Relaxed structures: GaAs/AlAs on GaP0.75Sb0.25(001)

Each layer is strained to the substrate's lattice, and an alloy is one quasirandom cell.

A superlattice of the two layers (Al6As12Ga6), relaxed in r2SCAN:
24
Lattice="3.9626 0 0 0 3.9626 0 0 0 34.238" pbc="T T T"
Ga 0 0 0.704
As 1.981 0 2.128
Ga 1.981 1.981 3.551
As 0 1.981 4.975
Ga 0 0 6.398
As 1.981 0 7.822
Ga 1.981 1.981 9.246
As 0 1.981 10.669
Ga 0 0 12.092
As 1.981 0 13.515
Ga 1.981 1.981 14.939
As 0 1.981 16.368
Al 0 0 17.792
As 1.981 0 19.221
Al 1.981 1.981 20.65
As 0 1.981 22.08
Al 0 0 23.51
As 1.981 0 24.939
Al 1.981 1.981 26.369
As 0 1.981 27.799
Al 0 0 29.229
As 1.981 0 30.659
Al 1.981 1.981 32.089
As 0 1.981 33.513
